Relaxed point defects in Ag25Bi3O18 (P-3)

Each is one defect in a periodic cell, named by the atoms that it adds and removes. Nearby atoms may have rearranged, and its site needn't be the most stable one. Unless it was free, the lattice is the bulk crystal's, which may come from another functional.

Bi in place of one O atom (Ag50Bi7O35, charge +1), loosely relaxed in r2SCAN:
92
Lattice="11.5903 0 0 5.7952 10.0375 0 0 0 12.551" pbc="T T T"
Ag 0.375 0.183 0.015
O 10.747 4.713 0.329
O 13.823 7.025 0.302
O 10.259 8.341 0.344
Ag 10.372 2.67 0.79
Ag 15.84 7.538 0.852
Ag 8.898 9.824 1.052
Ag 7.175 2.396 1.321
Bi 11.66 6.704 1.398
O 10.069 0.671 1.473
Ag 4.151 2.536 1.624
Ag 5.891 5.217 1.596
O 6.028 8.198 1.827
Ag 14.14 9.515 1.845
O 1.604 0.989 1.954
Ag 7.995 7.363 2.115
Ag 12.827 3.029 2.242
O 12.544 5.093 2.714
O 12.622 8.27 2.721
O 9.969 6.679 2.861
Ag 5.875 0.081 3.083
Ag 8.871 4.902 3.109
Ag 3.012 5.097 3.061
Bi 5.858 9.866 3.096
O 7.481 3.358 3.163
Ag 9.146 1.891 3.302
O 4.806 1.857 3.529
O 5.029 5.045 3.529
Ag 3.312 0.429 4.097
O 7.542 9.104 4.336
Ag 4.603 6.949 4.457
Ag 11.684 5.264 4.667
Ag 10.133 7.727 4.685
Ag 13.251 7.69 4.653
Bi 5.912 3.411 4.76
O 16.049 9.02 4.871
Bi 11.146 2.512 5.118
Ag 7.264 7.275 5.295
Ag 8.684 0.219 5.514
Ag 2.16 2.483 5.554
O 7.164 1.612 5.924
O 6.695 5.365 5.988
O 4.025 3.366 6.071
Ag 5.842 0.045 6.277
Ag 8.698 4.943 6.264
Ag 14.526 5.144 6.269
Ag 5.862 9.911 6.326
O 10.711 4.377 6.451
O 13.601 6.994 6.62
O 10.348 8.498 6.641
Ag 8.814 9.861 7.256
Ag 15.554 7.5 7.398
Bi 11.509 6.705 7.691
Ag 10.08 2.752 7.766
Ag 7.241 2.367 7.884
Ag 5.84 5.21 7.904
O 1.261 0.857 7.98
Ag 4.238 2.508 7.951
O 5.797 8.3 8.146
O 9.851 0.728 8.315
Ag 12.838 2.999 8.362
Ag 7.758 7.493 8.394
Ag 13.965 9.511 8.469
O 12.327 5.048 8.988
O 9.687 6.753 9.018
O 12.39 8.138 9.044
Ag 8.602 5 9.38
Ag 14.385 5.029 9.409
Ag 11.414 9.988 9.385
Bi 17.294 10.009 9.475
O 4.712 1.793 9.848
O 7.5 3.27 9.766
O 4.86 4.916 9.761
Ag 4.55 6.946 10.438
Ag 3.174 0.476 10.543
O 11.477 1.82 10.594
Ag 9.447 2.613 10.58
O 7.303 9.236 10.704
Ag 11.471 4.887 10.912
Ag 13.176 7.509 10.912
Ag 9.961 7.609 10.937
O 15.979 9.031 10.852
Bi 5.713 3.356 11.125
Ag 8.541 0.145 11.5
Ag 1.656 2.615 11.509
Ag 7.092 7.291 11.568
O 6.983 1.483 12.003
O 3.582 3.144 12.236
O 6.687 5.304 12.187
Ag 11.533 9.927 12.439
Ag 8.713 5.012 12.542
Ag 14.516 5.09 12.535

Bi in place of one O atom (Ag50Bi7O35, charge +3), loosely relaxed in r2SCAN:
92
Lattice="11.5903 0 0 5.7952 10.0375 0 0 0 12.551" pbc="T T T"
Ag 0.1 0.024 0.006
O 10.352 8.597 0.247
O 13.604 6.972 0.346
Ag 9.704 2.448 0.562
Ag 8.826 10.036 0.761
Bi 12.294 3.463 0.978
Ag 15.536 7.633 0.996
O 1.323 1.275 1.196
Ag 4.389 2.533 1.416
Bi 11.385 6.938 1.369
Ag 5.848 5.233 1.584
O 5.746 8.597 1.561
Ag 7.203 2.431 1.689
Ag 7.631 7.686 2.001
O 9.696 1.109 2.178
Ag 14.002 9.658 2.236
O 12.157 5.068 2.571
O 9.554 6.916 2.634
O 12.361 8.266 2.705
Ag 8.537 5.125 3.047
Ag 14.255 5.11 3.049
Ag 5.539 0.045 3.056
Ag 2.247 2.371 3.132
Bi 11.441 0.195 3.308
O 4.744 4.966 3.397
O 4.566 1.85 3.462
O 7.466 3.391 3.537
Ag 4.497 7.009 3.987
O 15.716 9.05 4.301
Ag 9.35 2.698 4.402
Ag 3.226 0.265 4.596
Ag 11.453 4.846 4.58
Ag 13.098 7.515 4.568
Ag 9.938 7.565 4.638
O 7.193 9.193 4.669
Bi 5.646 3.383 4.806
O 11.155 1.693 5.028
Ag 8.407 0.186 5.253
Ag 6.983 7.253 5.334
Ag 1.445 2.354 5.71
O 6.925 1.616 5.879
O 6.652 5.243 5.875
O 3.468 2.971 5.964
Ag 14.384 4.925 6.186
Ag 8.714 5.043 6.218
Ag 11.507 9.997 6.204
Ag 17.005 9.746 6.37
O 13.7 6.863 6.474
O 10.774 4.833 6.587
O 10.312 8.332 6.583
Ag 10.308 2.817 7.293
Ag 15.607 7.402 7.279
Ag 8.892 9.741 7.393
Bi 11.673 6.698 7.694
Ag 7.411 2.362 7.78
Ag 5.902 5.169 7.814
Ag 4.176 2.456 7.882
O 1.588 0.991 8.233
O 5.804 8.264 8.182
Ag 7.811 7.345 8.311
O 10.151 0.992 8.512
Ag 12.839 3.1 8.47
Ag 14.361 9.616 8.467
O 9.835 6.771 9.05
O 12.766 8.273 8.982
O 12.56 5.135 9.094
Ag 5.981 0.052 9.323
Ag 8.864 4.962 9.333
Ag 3.056 5.089 9.333
Bi 5.991 9.98 9.469
O 7.859 3.177 9.677
O 5.119 5.058 9.747
O 4.942 1.824 9.753
Ag 3.45 0.361 10.331
Ag 9.881 2.548 10.333
Ag 4.683 7.033 10.525
O 7.589 9.078 10.607
Ag 13.26 7.624 10.92
Ag 10.096 7.654 10.917
O 11.752 1.587 11.008
Bi 6.018 3.418 11.02
Ag 11.442 4.907 10.964
O 16.206 9.125 11.021
Ag 2.115 2.622 11.14
Ag 8.629 0.21 11.543
Ag 7.289 7.17 11.555
O 3.916 3.367 12.073
O 7.236 1.719 12.232
Ag 9.092 4.972 12.3
O 6.911 5.216 12.305
Ag 14.531 5.174 12.418
Ag 5.895 0.14 12.516

Bi in place of one O atom (Ag50Bi7O35, charge +5), loosely relaxed in r2SCAN:
92
Lattice="11.5903 0 0 5.7952 10.0375 0 0 0 12.551" pbc="T T T"
Ag 6.001 9.517 0.171
O 13.705 7.008 0.263
O 10.381 8.495 0.37
Ag 15.623 7.477 1.095
Ag 8.85 9.799 1.153
Bi 11.564 6.838 1.357
Ag 4.14 2.561 1.538
Ag 7.241 2.379 1.574
Ag 5.914 5.131 1.583
Ag 9.957 2.549 1.654
O 1.326 0.775 1.931
O 10.038 0.461 2.087
Ag 7.803 7.377 2.182
O 5.762 7.987 2.261
Ag 14.092 9.427 2.307
Ag 12.785 2.814 2.495
O 12.405 4.947 2.638
O 9.773 6.665 2.671
O 12.412 8.201 2.749
Ag 5.691 0.06 2.997
Ag 8.812 4.838 2.951
Ag 14.48 5.036 3.026
O 4.737 1.88 3.421
Bi 5.81 9.835 3.353
O 7.685 3.172 3.47
O 4.936 4.988 3.452
Ag 3.263 0.485 4.162
Ag 4.548 6.931 4.363
Ag 9.562 2.55 4.523
O 7.464 9.158 4.516
Ag 11.552 4.843 4.581
Ag 13.135 7.491 4.619
Ag 9.978 7.609 4.569
O 11.528 1.519 4.779
Bi 5.784 3.369 4.754
O 16.095 9.036 4.992
Ag 1.789 2.563 5.279
Ag 7.161 7.234 5.333
Ag 8.504 0.112 5.402
O 6.985 1.533 5.817
O 3.753 3.208 5.913
O 6.66 5.273 5.943
Ag 11.479 9.995 6.126
Ag 8.716 5 6.177
Ag 14.522 5.096 6.207
Ag 11.527 0.091 6.405
O 10.757 4.745 6.52
O 10.199 8.405 6.514
O 13.655 6.947 6.576
Ag 8.778 9.886 7.1
Ag 10.163 2.857 7.365
Ag 15.54 7.615 7.362
O 1.334 1.124 7.573
Bi 11.56 6.794 7.634
Ag 7.249 2.324 7.748
Ag 4.115 2.48 7.848
Ag 5.824 5.298 7.854
O 5.754 8.646 7.934
Ag 12.808 3.212 8.069
Ag 7.685 7.624 8.357
O 9.875 1.168 8.627
Ag 14.152 9.735 8.58
O 12.454 5.157 8.943
O 12.562 8.316 8.966
O 9.703 6.836 9.057
Ag 8.493 5.08 9.175
Ag 5.664 0.052 9.267
Ag 14.513 5.259 9.277
Bi 11.673 0.15 9.594
O 7.656 3.207 9.62
O 4.565 1.788 9.784
O 4.967 5.193 9.764
Ag 9.573 2.645 10.352
Ag 3.2 0.297 10.502
Ag 10.919 5.287 10.493
Ag 4.625 7.176 10.506
Ag 2.311 2.826 10.575
Ag 13.204 7.667 10.868
O 7.462 8.958 10.875
Bi 5.83 3.416 10.986
Ag 9.951 7.765 10.969
O 16.029 9.23 10.99
O 11.539 2.161 11.056
Ag 8.566 0.321 11.631
Ag 7.226 7.008 11.655
O 7.028 1.719 12.153
O 3.822 3.289 12.172
O 6.88 5.022 12.261
Ag 14.539 5.144 12.439
Ag 5.777 0.101 12.486
Bi 11.866 3.717 12.487
Ag 8.994 4.508 12.468

Bi in place of one O atom (Ag50Bi7O35, charge +2, atomic moments summing to 0.9 μB), loosely relaxed in r2SCAN:
92
Lattice="11.5903 0 0 5.7952 10.0375 0 0 0 12.551" pbc="T T T"
Ag 0.397 0.202 0.028
O 10.753 4.715 0.319
O 13.828 7.039 0.311
O 10.26 8.325 0.336
Ag 10.383 2.675 0.798
Ag 15.845 7.546 0.851
Ag 8.907 9.81 1.054
Ag 7.133 2.405 1.33
Bi 11.655 6.698 1.392
O 10.049 0.685 1.507
Ag 4.148 2.546 1.627
Ag 5.884 5.227 1.598
O 6.031 8.193 1.827
Ag 14.137 9.486 1.842
O 1.625 0.973 1.986
Ag 7.998 7.352 2.105
Ag 12.834 3.019 2.243
O 12.549 5.083 2.696
O 12.593 8.287 2.724
O 9.969 6.666 2.857
Ag 5.857 0.101 3.074
Ag 8.866 4.895 3.119
Ag 3.012 5.109 3.055
Bi 5.863 9.851 3.101
O 7.47 3.35 3.182
Ag 9.106 1.875 3.271
O 4.76 1.854 3.542
O 5.028 5.066 3.536
Ag 3.282 0.424 4.087
O 7.535 9.094 4.363
Ag 4.608 6.971 4.457
Ag 13.251 7.698 4.644
Ag 11.709 5.246 4.655
Ag 10.14 7.715 4.68
Bi 5.889 3.423 4.765
O 16.058 9.035 4.913
Bi 11.097 2.504 5.104
Ag 7.276 7.236 5.275
Ag 8.681 0.238 5.51
Ag 2.147 2.486 5.516
O 7.175 1.646 5.909
O 6.705 5.326 5.982
O 4.001 3.366 6.071
Ag 5.853 0.073 6.267
Ag 8.715 4.918 6.271
Ag 14.512 5.146 6.265
Ag 5.874 9.923 6.345
O 10.732 4.34 6.43
O 13.609 7.004 6.607
O 10.374 8.513 6.622
Ag 8.836 9.856 7.273
Ag 15.559 7.494 7.406
Bi 11.515 6.715 7.683
Ag 10.08 2.75 7.788
Ag 7.241 2.382 7.88
Ag 4.231 2.507 7.95
Ag 5.841 5.207 7.899
O 1.271 0.859 7.974
O 5.8 8.311 8.142
O 9.852 0.721 8.325
Ag 12.836 2.99 8.373
Ag 7.753 7.499 8.408
Ag 13.971 9.506 8.482
O 12.33 5.043 8.97
O 9.684 6.755 9.001
O 12.391 8.139 9.042
Ag 8.611 4.997 9.369
Ag 14.386 5.032 9.403
Ag 11.416 9.992 9.379
Bi 17.294 10.009 9.487
O 4.709 1.794 9.844
O 7.511 3.268 9.768
O 4.862 4.925 9.757
Ag 4.552 6.953 10.436
Ag 3.171 0.476 10.531
O 11.484 1.821 10.599
Ag 9.453 2.615 10.591
O 7.304 9.235 10.708
Ag 11.48 4.886 10.9
Ag 13.179 7.511 10.915
Ag 9.963 7.598 10.927
O 15.984 9.036 10.876
Bi 5.714 3.361 11.117
Ag 8.537 0.151 11.507
Ag 1.667 2.622 11.512
Ag 7.096 7.282 11.566
O 6.975 1.482 12.016
O 3.593 3.155 12.24
O 6.687 5.296 12.196
Ag 11.532 9.915 12.431
Ag 8.716 5.006 12.538
Ag 14.521 5.102 12.535

Bi in place of one O atom (Ag50Bi7O35, charge +4, atomic moments summing to 0.9 μB), loosely relaxed in r2SCAN:
92
Lattice="11.5903 0 0 5.7952 10.0375 0 0 0 12.551" pbc="T T T"
Ag 6.033 9.481 0.188
O 13.686 7.048 0.269
O 10.377 8.487 0.367
Ag 15.636 7.474 1.093
Ag 8.855 9.803 1.159
Bi 11.568 6.82 1.35
Ag 4.138 2.564 1.538
Ag 7.189 2.358 1.597
Ag 9.906 2.547 1.612
Ag 5.931 5.134 1.582
O 1.348 0.791 1.969
O 10.039 0.471 2.104
Ag 7.809 7.38 2.17
O 5.773 8.006 2.262
Ag 14.091 9.424 2.308
Ag 12.799 2.835 2.512
O 12.423 4.976 2.645
O 9.778 6.681 2.674
O 12.399 8.2 2.737
Ag 5.678 0.061 2.984
Ag 8.799 4.856 2.98
Ag 14.502 5.056 3.006
O 4.731 1.885 3.426
Bi 5.81 9.846 3.364
O 7.672 3.172 3.486
O 4.955 4.991 3.452
Ag 3.263 0.489 4.182
Ag 4.556 6.932 4.361
Ag 9.553 2.537 4.488
O 7.457 9.168 4.537
Ag 11.549 4.844 4.577
Ag 13.143 7.49 4.6
Ag 9.978 7.615 4.573
O 11.507 1.52 4.799
Bi 5.783 3.366 4.765
O 16.092 9.03 4.989
Ag 1.765 2.556 5.298
Ag 7.165 7.232 5.334
Ag 8.497 0.102 5.392
O 6.982 1.524 5.818
O 3.725 3.209 5.908
O 6.661 5.271 5.946
Ag 11.473 9.992 6.128
Ag 8.716 4.995 6.181
Ag 14.504 5.099 6.195
Ag 11.519 0.072 6.426
O 10.756 4.729 6.515
O 10.189 8.409 6.52
O 13.65 6.958 6.565
Ag 8.772 9.89 7.112
Ag 10.164 2.832 7.34
Ag 15.542 7.594 7.359
O 1.329 1.113 7.609
Bi 11.558 6.787 7.624
Ag 7.255 2.323 7.746
Ag 4.106 2.497 7.847
Ag 5.825 5.293 7.859
O 5.752 8.608 7.947
Ag 12.797 3.2 8.09
Ag 7.692 7.617 8.354
O 9.875 1.134 8.587
Ag 14.146 9.716 8.551
O 12.462 5.158 8.929
O 12.553 8.308 8.958
O 9.711 6.841 9.052
Ag 8.506 5.09 9.19
Ag 5.671 0.056 9.262
Ag 14.518 5.265 9.269
Bi 11.657 0.135 9.605
O 7.655 3.222 9.61
O 4.573 1.794 9.778
O 4.969 5.202 9.769
Ag 9.602 2.66 10.308
Ag 3.203 0.299 10.489
Ag 10.944 5.286 10.507
Ag 4.608 7.175 10.534
Ag 2.334 2.842 10.585
Ag 13.192 7.679 10.868
O 7.469 8.954 10.856
O 11.579 2.138 11.019
Bi 5.837 3.416 10.987
Ag 9.962 7.765 10.963
O 16.015 9.231 11.012
Ag 8.566 0.349 11.633
Ag 7.237 7.003 11.638
O 7.009 1.722 12.152
O 3.846 3.311 12.176
O 6.895 5.023 12.26
Ag 14.548 5.179 12.43
Ag 5.771 0.092 12.481
Bi 11.844 3.665 12.503
Ag 9.008 4.514 12.462

O in place of one Ag atom (Ag49Bi6O37, charge +1, atomic moments summing to 1.9 μB), loosely relaxed in r2SCAN:
92
Lattice="11.5903 0 0 5.7952 10.0375 0 0 0 12.551" pbc="T T T"
Ag 8.889 4.691 0.018
Ag 8.196 9.259 0.113
O 10.109 8.305 0.233
O 10.923 4.882 0.329
O 13.715 7.063 0.293
Ag 10.662 1.787 0.47
Ag 15.69 7.593 1.046
Bi 11.581 6.772 1.373
Ag 7.436 2.314 1.539
Ag 4.177 2.608 1.58
Ag 5.925 5.157 1.56
Ag 7.771 7.476 2.219
Ag 12.684 3.125 2.328
O 5.772 8.214 2.266
O 10.117 0.983 2.378
O 1.658 1.104 2.402
Ag 14.317 9.629 2.381
O 12.47 5.211 2.731
O 9.753 6.764 2.683
O 12.667 8.329 2.75
Ag 5.867 0.1 3.034
Ag 8.799 4.946 3.03
Ag 14.565 5.179 3.016
Bi 0.162 0.001 3.364
O 4.855 1.885 3.419
O 7.792 3.183 3.423
O 5.025 5.093 3.453
Ag 3.343 0.487 4.101
Ag 9.742 2.575 4.293
Ag 4.61 7.083 4.317
Ag 11.574 4.894 4.609
Ag 10.074 7.616 4.577
Ag 13.233 7.621 4.644
O 7.528 9.182 4.583
Bi 5.893 3.4 4.694
O 11.615 1.561 5.009
O 16.184 9.184 4.996
Ag 1.883 2.607 5.289
Ag 8.585 0.243 5.415
Ag 7.213 7.254 5.361
O 6.995 1.596 5.805
O 3.852 3.251 5.846
O 6.686 5.297 5.969
Ag 11.576 9.987 6.134
Ag 8.739 4.988 6.198
Ag 2.99 5.113 6.185
Ag 11.572 0.084 6.526
O 10.776 4.688 6.528
O 10.382 8.332 6.522
O 13.643 6.923 6.58
Ag 8.885 9.791 7.07
Ag 15.517 7.608 7.338
Ag 10.176 2.826 7.416
O 1.433 0.94 7.72
Ag 7.201 2.358 7.748
Bi 11.546 6.651 7.708
Ag 4.159 2.489 7.774
Ag 5.782 5.244 7.865
O 5.652 8.648 7.956
Ag 12.849 2.977 8.224
Ag 7.565 7.613 8.281
Ag 14.171 9.683 8.583
O 9.778 1.219 8.721
O 9.616 6.789 8.881
O 12.394 4.931 9
O 12.571 8.224 8.983
Ag 8.468 5.081 9.229
Ag 11.528 10.019 9.316
Ag 14.456 5.019 9.359
O 7.432 3.273 9.63
O 4.632 1.747 9.674
O 4.924 5.08 9.786
Bi 11.552 0.198 10.035
Ag 3.106 0.28 10.061
O 7.485 8.664 10.3
Ag 9.288 2.705 10.417
Ag 4.488 7.077 10.434
Ag 10.039 7.488 10.826
Ag 13.127 7.538 10.889
O 15.742 9.09 10.886
Bi 5.674 3.293 11.035
Ag 11.68 4.796 10.963
O 11.206 2.447 11.069
Ag 7.15 6.866 11.393
Ag 8.372 0.216 11.662
O 0.674 0.324 12.233
O 6.825 1.554 12.218
Ag 1.982 1.987 12.196
O 3.618 3.276 12.211
O 6.83 4.95 12.232
Ag 14.411 5.151 12.476
Ag 11.304 9.992 12.506

O in place of one Ag atom (Ag49Bi6O37, charge +3), loosely relaxed in r2SCAN:
92
Lattice="11.5903 0 0 5.7952 10.0375 0 0 0 12.551" pbc="T T T"
Ag 8.664 4.978 0.028
Ag 17.295 10.029 0.001
Ag 5.773 0.023 0.089
O 10.668 4.576 0.37
O 13.582 7.037 0.409
O 10.227 8.519 0.418
Ag 8.702 9.881 0.929
Ag 10.154 2.634 1.087
Ag 15.44 7.706 1.112
Ag 4.097 2.713 1.379
O 1.224 0.978 1.628
Ag 7.347 2.386 1.587
Ag 5.84 5.207 1.608
Bi 11.519 6.774 1.558
O 5.746 8.435 1.671
Ag 12.756 3.091 1.994
Ag 7.709 7.441 1.996
O 9.783 0.848 2.267
Ag 13.776 9.661 2.463
O 12.434 5.073 2.779
O 9.66 6.787 2.832
O 12.319 8.188 2.969
Ag 2.908 5.015 3.134
Ag 8.682 4.98 3.086
Bi 17.336 10.028 3.148
O 5.319 0.79 3.226
O 4.778 2.109 3.249
O 7.695 3.2 3.491
O 4.977 5.005 3.519
Ag 9.343 9.94 3.76
O 7.446 9.151 4.147
Ag 9.69 2.592 4.28
Ag 4.563 6.996 4.252
O 11.65 1.571 4.652
Ag 11.619 4.795 4.694
Ag 13.147 7.498 4.732
O 16.122 9.08 4.738
Bi 5.932 3.417 4.846
Ag 10.083 7.507 4.758
Ag 1.971 2.309 5.142
Ag 7.203 7.27 5.132
Ag 8.594 0.194 5.331
O 7.073 1.547 5.924
O 3.78 3.053 5.869
O 6.782 5.338 5.911
Ag 11.584 9.992 6.22
Ag 2.906 4.913 6.251
Ag 8.815 5.005 6.254
Ag 5.882 10.019 6.28
O 10.832 4.628 6.624
O 13.712 6.809 6.628
O 10.322 8.408 6.638
Ag 10.276 2.714 7.336
Ag 15.627 7.455 7.289
Ag 8.859 9.817 7.299
Ag 4.219 2.46 7.832
Ag 5.94 5.217 7.83
Bi 11.596 6.649 7.795
O 1.338 0.942 7.926
Ag 7.385 2.337 7.853
O 5.851 8.424 7.889
O 9.953 0.885 8.362
Ag 12.85 3.048 8.368
Ag 7.785 7.461 8.371
Ag 14.149 9.544 8.447
O 12.443 5.059 9.145
O 9.762 6.814 9.12
O 12.584 8.201 9.07
Ag 5.813 0 9.404
Ag 2.938 5.018 9.384
Ag 8.728 5.029 9.444
Bi 5.794 10.025 9.41
O 4.84 1.83 9.74
O 7.67 3.249 9.737
O 5.016 4.997 9.696
Ag 3.27 0.474 10.377
O 7.452 9.12 10.436
Ag 9.623 2.573 10.526
Ag 4.564 6.985 10.462
O 11.561 1.581 10.9
O 16.035 9.078 10.868
Bi 5.845 3.379 11.036
Ag 11.502 4.827 11.024
Ag 13.154 7.604 10.994
Ag 10.031 7.688 11.029
Ag 1.747 2.569 11.447
Ag 7.145 7.292 11.508
Ag 8.537 0.207 11.583
O 3.615 3.327 12.007
O 7.041 1.597 12.227
O 6.641 5.361 12.233
Ag 14.411 5.183 12.5

O in place of one Ag atom (Ag49Bi6O37, charge -1), relaxed in r2SCAN:
92
Lattice="11.5903 0 0 5.7952 10.0375 0 0 0 12.551" pbc="T T T"
Ag 8.678 4.96 0.022
Ag 3.04 5.134 0.064
O 13.796 7.02 0.317
O 10.321 8.466 0.293
O 10.72 4.793 0.37
Ag 15.758 7.653 0.881
Ag 8.828 9.839 0.924
Ag 10.302 2.782 1.04
Bi 11.613 6.727 1.418
Ag 7.4 2.342 1.613
Ag 5.852 5.155 1.64
Ag 4.234 2.491 1.678
O 5.927 8.276 1.844
O 10.025 0.878 1.943
O 1.59 0.99 1.897
Ag 12.849 3.076 2.142
Ag 7.866 7.464 2.086
Ag 14.184 9.577 2.166
O 12.438 5.121 2.77
O 9.812 6.78 2.75
O 12.592 8.242 2.786
Bi 0.054 0.016 3.03
Ag 8.721 5.016 3.119
Ag 5.826 0.021 3.15
Ag 14.49 5.045 3.193
O 7.607 3.274 3.506
O 4.963 4.951 3.549
O 4.845 1.826 3.572
Ag 9.586 2.547 4.107
Ag 4.622 7.035 4.087
Ag 3.265 0.468 4.158
O 11.572 1.752 4.383
O 16.018 9.132 4.41
O 7.36 9.264 4.392
Ag 11.504 4.844 4.648
Ag 13.223 7.569 4.673
Ag 10.03 7.667 4.658
Bi 5.829 3.361 4.875
Ag 8.662 0.195 5.332
Ag 1.751 2.56 5.262
Ag 7.125 7.347 5.271
O 7.1 1.516 5.911
O 6.669 5.378 5.945
O 3.672 3.122 5.983
Ag 8.691 5.005 6.242
Ag 11.701 0.31 6.279
Ag 2.915 5.028 6.311
Ag 11.568 9.993 6.257
O 10.701 4.609 6.576
O 13.712 6.924 6.605
O 10.236 8.435 6.609
Ag 15.637 7.6 7.118
Ag 10.214 2.648 7.277
Ag 8.77 9.863 7.291
Bi 11.532 6.652 7.685
Ag 7.329 2.28 7.839
O 5.866 8.384 7.802
Ag 4.107 2.447 7.929
Ag 5.843 5.155 7.875
Ag 7.797 7.412 8.219
O 1.402 0.912 8.33
O 9.974 0.874 8.442
Ag 12.66 2.984 8.531
Ag 14.085 9.553 8.467
O 12.362 5.063 9.044
O 9.75 6.726 9.019
O 12.47 8.174 9.021
Ag 8.624 4.992 9.347
Ag 2.844 4.887 9.395
Bi 5.731 9.775 9.444
Ag 11.446 9.971 9.388
O 7.545 3.215 9.687
O 4.93 4.747 9.743
O 4.667 1.731 9.844
O 7.431 8.818 10.373
Ag 3.076 0.379 10.488
Ag 4.555 6.733 10.45
O 15.732 8.769 10.484
Ag 9.414 2.647 10.597
Ag 13.183 7.538 10.916
Ag 10.012 7.653 10.917
Ag 11.489 4.999 10.971
O 11.467 2.286 11.094
Bi 5.805 3.221 11.112
O 11.541 0.851 11.319
Ag 7.096 7.113 11.52
Ag 8.709 0.078 11.616
Ag 1.848 2.732 11.708
O 7.255 1.526 12.228
O 6.629 5.175 12.237
O 3.791 3.2 12.311
Ag 11.69 10.008 12.544

O in place of one Bi atom (Ag50Bi5O37, charge +1), loosely relaxed in r2SCAN:
92
Lattice="11.5903 0 0 5.7952 10.0375 0 0 0 12.551" pbc="T T T"
Ag 11.536 0.039 0.064
O 10.755 4.967 0.248
O 13.457 6.833 0.275
O 10.493 8.274 0.375
Ag 10.311 2.946 0.75
O 9.931 0.921 0.981
Ag 8.865 9.584 0.991
Ag 15.366 7.33 1.226
O 1.396 0.804 1.271
Ag 4.071 2.31 1.543
Ag 7.426 2.445 1.514
Ag 5.86 5.148 1.597
Bi 11.585 6.661 1.598
Ag 14.209 9.787 1.922
Ag 12.671 2.649 2.167
O 5.443 8.228 2.369
Ag 7.523 7.677 2.55
O 12.82 8.307 2.725
O 12.372 4.689 2.783
O 9.514 6.901 2.777
Ag 2.852 4.685 3.084
Ag 8.711 4.999 3.127
Ag 11.59 9.952 3.12
O 16.633 9.328 3.154
O 4.609 1.597 3.441
O 7.896 3.102 3.443
O 4.937 4.699 3.399
Ag 3.024 0.317 4.112
Ag 9.846 2.471 4.178
Ag 4.519 6.648 4.26
O 15.907 8.807 4.321
Ag 13.214 7.552 4.639
Bi 5.875 3.146 4.704
Ag 11.568 4.805 4.707
Ag 9.984 7.649 4.674
Ag 8.626 0.155 5.096
O 11.606 1.74 5.125
O 7.392 9.186 5.075
Ag 7.071 7.112 5.31
Ag 1.916 2.516 5.406
O 7.264 1.579 5.949
O 3.885 3.154 5.917
O 6.599 5.059 5.862
Ag 5.886 10.031 6.178
Ag 2.944 4.999 6.256
Ag 8.659 4.963 6.258
Ag 11.78 10.009 6.26
O 10.492 8.404 6.548
O 10.715 4.966 6.62
O 13.585 6.843 6.579
Ag 15.562 7.503 7.095
Ag 10.432 2.906 7.234
O 5.884 8.334 7.382
Ag 9.084 9.795 7.373
O 10.314 0.796 7.588
Ag 5.795 5.196 7.828
Bi 11.595 6.762 7.808
Ag 7.47 2.438 7.85
Ag 4.31 2.51 7.868
Ag 7.706 7.517 8.12
Ag 14.358 9.75 8.268
O 1.877 0.889 8.441
Ag 12.984 2.957 8.495
O 12.493 4.999 8.983
O 9.578 6.977 9.025
O 12.802 8.438 9.001
Ag 5.918 0.138 9.409
Ag 8.589 5.179 9.422
Ag 14.536 5.179 9.382
Bi 5.893 10.036 9.396
O 7.598 3.359 9.746
O 4.816 1.873 9.799
O 4.986 5.243 9.786
Ag 9.549 2.643 10.221
O 11.498 1.95 10.35
Ag 3.294 0.476 10.638
Ag 4.557 7.16 10.696
Ag 11.578 4.952 10.871
Ag 13.195 7.674 10.916
Ag 10.002 7.675 10.962
Bi 5.727 3.447 11.078
O 15.948 9.193 11.315
O 7.26 9.446 11.291
Ag 8.446 0.397 11.541
Ag 1.619 2.548 11.54
Ag 7.111 7.422 11.82
O 6.883 1.738 12.161
O 3.636 3.106 12.207
O 6.664 5.426 12.264
Ag 5.762 0.006 12.549
Ag 14.352 4.973 12.499
Ag 8.704 5.167 12.522
